Relaxed structures: P-62m Pd2Si(11-21) on Imma BaAg2(011)

2 cells of Pd2Si(11-21) on 4 of BaAg2(011), with [11-2-6] along [100]; the film is strained by +4.0% and +3.2% in the plane and −2.9% along its normal. The learned potential PET-MAD placed the film on the substrate, for up to three pairs of terminations. DFT then relaxed up to 6 Å on each side of the interface, with the rest of the substrate held and the rest of the film rigid, and the same atoms of each slab alone.

The interface (32 Ag, 16 Ba, 60 Pd and 30 Si atoms), relaxed in r2SCAN+rVV10:
138
Lattice="-9.8991 0 0 0 -11.5626 0 0 0 34.56" pbc="T T F"
Ba -9.897 -9.379 6.57
Ba -4.948 -9.379 6.57
Ba -7.423 -3.597 6.57
Ba -2.473 -3.597 6.57
Ag -9.895 -5.891 7.005
Ag -4.946 -5.891 7.005
Ag -7.42 -0.109 7.005
Ag -2.471 -0.109 7.005
Ag -7.42 -6.999 7.622
Ag -2.47 -6.999 7.622
Ag -9.895 -1.218 7.622
Ag -4.945 -1.218 7.622
Ag -7.421 -9.527 8.929
Ag -2.471 -9.527 8.929
Ag -9.896 -3.746 8.929
Ag -4.946 -3.746 8.929
Ag -9.896 -10.58 9.909
Ag -4.947 -10.58 9.909
Ag -7.421 -4.798 9.909
Ag -2.472 -4.798 9.909
Ba -4.952 -7.14 10.028
Ba -0.002 -7.14 10.028
Ba -7.427 -1.359 10.028
Ba -2.477 -1.359 10.028
Ba -0.092 -3.868 12.336
Ag -4.923 -0.495 12.346
Ag -2.503 -6.284 12.402
Ba -4.86 -3.914 12.416
Ag -0.002 -0.337 12.443
Ba -7.366 -9.623 12.467
Ag -7.423 -6.128 12.484
Ba -2.569 -9.703 12.555
Ag -7.383 -1.397 13.388
Ag -0.023 -7.227 13.452
Ag -2.451 -1.415 13.532
Ag -4.983 -7.234 13.607
Ag -7.438 -4.017 14.662
Ag -0.01 -9.779 14.929
Ag -2.564 -3.857 15.217
Ag -4.868 -9.6 15.527
Ag -0.055 -5.002 15.489
Ag -7.402 -10.845 15.626
Ba -9.734 -1.668 15.574
Ag -5.097 -5.087 15.687
Ba -4.983 -1.615 15.656
Ba -7.594 -7.306 15.801
Ba -2.441 -7.328 15.775
Ag -2.362 -10.931 16
Si -1.335 -3.986 17.755
Pd -8.899 -10.004 17.879
Si -6.318 -9.88 17.855
Pd -3.807 -4.197 17.973
Pd -4.271 -11.125 18.125
Pd -9.221 -5.313 18.109
Pd -4.511 -8.225 18.223
Si -5.477 -5.983 18.169
Pd -6.678 -3.783 18.162
Si -0.79 -0.061 18.177
Pd -1.786 -9.403 18.294
Pd -6.942 -0.641 18.277
Pd -9.362 -2.317 18.443
Pd -1.893 -6.296 18.492
Si -9.858 -7.779 18.72
Pd -2.331 -1.89 18.666
Pd -7.26 -7.791 18.828
Si -4.963 -2.056 18.842
Si -3.491 -9.739 20.014
Si -3.608 -5.929 20.045
Si -8.406 -4 19.988
Si -8.53 -0.15 19.996
Pd -6.433 -10.224 20.324
Pd -1.305 -4.23 20.271
Pd -1.505 -11.266 20.412
Pd -6.391 -5.519 20.357
Pd -9.158 -9.383 20.596
Pd -9.159 -6.355 20.649
Pd -4.162 -3.598 20.643
Pd -6.714 -2.227 20.631
Pd -1.748 -7.95 20.701
Pd -4.218 -0.578 20.665
Pd -4.693 -7.856 21.055
Pd -9.591 -2.019 21.146
Si -7.202 -7.877 21.229
Si -2.215 -2.06 21.155
Si -0.893 -5.914 22.331
Si -0.83 -9.762 22.386
Pd -8.352 -4.263 22.445
Si -5.768 -3.988 22.389
Si -5.807 -0.147 22.376
Pd -8.401 -11.399 22.5
Pd -3.464 -10.052 22.47
Pd -3.471 -5.655 22.494
Pd -6.344 -9.397 22.949
Pd -1.394 -3.616 22.949
Pd -8.861 -7.853 22.989
Pd -6.337 -6.319 22.955
Pd -3.912 -2.071 22.989
Pd -1.388 -0.538 22.955
Si -4.385 -7.859 23.517
Pd -1.844 -7.85 23.475
Si -9.335 -2.077 23.517
Pd -6.793 -2.069 23.475
Si -8.071 -5.928 24.549
Si -3.122 -0.146 24.549
Si -8.065 -9.791 24.553
Si -3.116 -4.01 24.553
Pd -5.708 -11.368 24.839
Pd -0.752 -10.121 24.831
Pd -0.759 -5.587 24.839
Pd -5.701 -4.34 24.831
Pd -3.603 -9.428 25.229
Pd -3.61 -6.29 25.233
Pd -8.553 -3.646 25.229
Pd -8.559 -0.509 25.233
Pd -6.101 -7.864 25.29
Pd -1.152 -2.083 25.29
Pd -9.042 -7.858 25.645
Pd -4.092 -2.077 25.645
Si -1.689 -7.86 25.918
Si -6.638 -2.079 25.918
Pd -2.752 -11.461 26.959
Pd -7.699 -10.042 26.96
Si -5.194 -9.788 27.011
Si -5.2 -5.939 27.014
Pd -7.702 -5.68 26.959
Pd -2.749 -4.26 26.96
Si -0.245 -4.007 27.011
Si -0.251 -0.157 27.014
Pd -0.623 -9.372 27.524
Pd -3.531 -7.858 27.473
Pd -0.625 -6.354 27.528
Pd -5.573 -3.59 27.524
Pd -8.48 -2.076 27.473
Pd -5.575 -0.573 27.528
Si -8.635 -7.86 27.982
Pd -6.279 -7.862 28.021
Si -3.686 -2.079 27.982
Pd -1.33 -2.081 28.021

The strained slab of P-62m Pd2Si(11-21) alone (60 Pd and 30 Si atoms), relaxed in r2SCAN+rVV10:
90
Lattice="-9.8991 0 0 0 -11.5626 0 0 0 23.04" pbc="T T F"
Pd -3.603 -11.275 6.577
Pd -8.581 -10.278 6.582
Si -5.566 -9.848 6.602
Si -5.607 -5.894 6.587
Pd -8.552 -5.494 6.576
Pd -3.631 -4.497 6.582
Si -0.616 -4.067 6.601
Si -0.657 -0.112 6.588
Pd -1.419 -9.393 6.821
Pd -4.038 -7.856 6.785
Pd -1.408 -6.34 6.825
Pd -6.368 -3.612 6.82
Pd -8.988 -2.075 6.785
Pd -6.358 -0.558 6.825
Si -9.463 -7.874 7.017
Si -4.514 -2.092 7.017
Pd -6.925 -7.878 7.17
Pd -1.976 -2.097 7.17
Si -3.394 -9.697 8.392
Si -3.386 -6.04 8.403
Si -8.344 -3.916 8.391
Si -8.335 -0.26 8.403
Pd -1.544 -11.306 8.817
Pd -6.49 -10.209 8.815
Pd -6.493 -5.525 8.817
Pd -1.54 -4.428 8.815
Pd -9.212 -9.369 9.076
Pd -1.823 -7.874 9.137
Pd -9.217 -6.357 9.078
Pd -4.263 -3.588 9.076
Pd -6.772 -2.094 9.137
Pd -4.268 -0.576 9.078
Pd -4.728 -7.866 9.494
Pd -9.677 -2.085 9.493
Si -7.244 -7.864 9.601
Si -2.295 -2.083 9.601
Si -0.866 -9.794 10.817
Si -0.864 -5.934 10.819
Si -5.815 -4.013 10.817
Si -5.814 -0.152 10.819
Pd -8.425 -11.453 10.885
Pd -3.467 -10.055 10.883
Pd -3.475 -5.672 10.885
Pd -8.416 -4.274 10.883
Pd -6.372 -9.406 11.375
Pd -8.89 -7.861 11.415
Pd -6.366 -6.327 11.381
Pd -1.423 -3.624 11.375
Pd -3.941 -2.08 11.415
Pd -1.417 -0.546 11.381
Si -4.414 -7.867 11.943
Pd -1.872 -7.858 11.901
Si -9.363 -2.086 11.943
Pd -6.822 -2.077 11.901
Si -8.094 -9.8 12.979
Si -8.1 -5.936 12.975
Si -3.144 -4.018 12.979
Si -3.151 -0.155 12.975
Pd -5.737 -11.377 13.265
Pd -0.78 -10.129 13.257
Pd -0.787 -5.595 13.265
Pd -5.73 -4.348 13.257
Pd -3.632 -9.436 13.655
Pd -6.13 -7.873 13.716
Pd -3.638 -6.298 13.659
Pd -8.582 -3.654 13.655
Pd -1.18 -2.091 13.716
Pd -8.588 -0.517 13.659
Pd -9.07 -7.866 14.071
Pd -4.121 -2.085 14.071
Si -1.718 -7.869 14.344
Si -6.667 -2.087 14.344
Pd -2.781 -11.47 15.385
Pd -7.728 -10.05 15.386
Si -5.223 -9.796 15.437
Si -5.229 -5.947 15.44
Pd -7.73 -5.688 15.385
Pd -2.778 -4.269 15.386
Si -0.273 -4.015 15.437
Si -0.279 -0.166 15.44
Pd -3.559 -7.866 15.899
Pd -8.509 -2.085 15.899
Pd -0.652 -9.38 15.95
Pd -0.654 -6.363 15.954
Pd -5.601 -3.599 15.95
Pd -5.603 -0.581 15.954
Si -8.664 -7.869 16.408
Pd -6.308 -7.871 16.447
Si -3.714 -2.087 16.408
Pd -1.358 -2.089 16.447
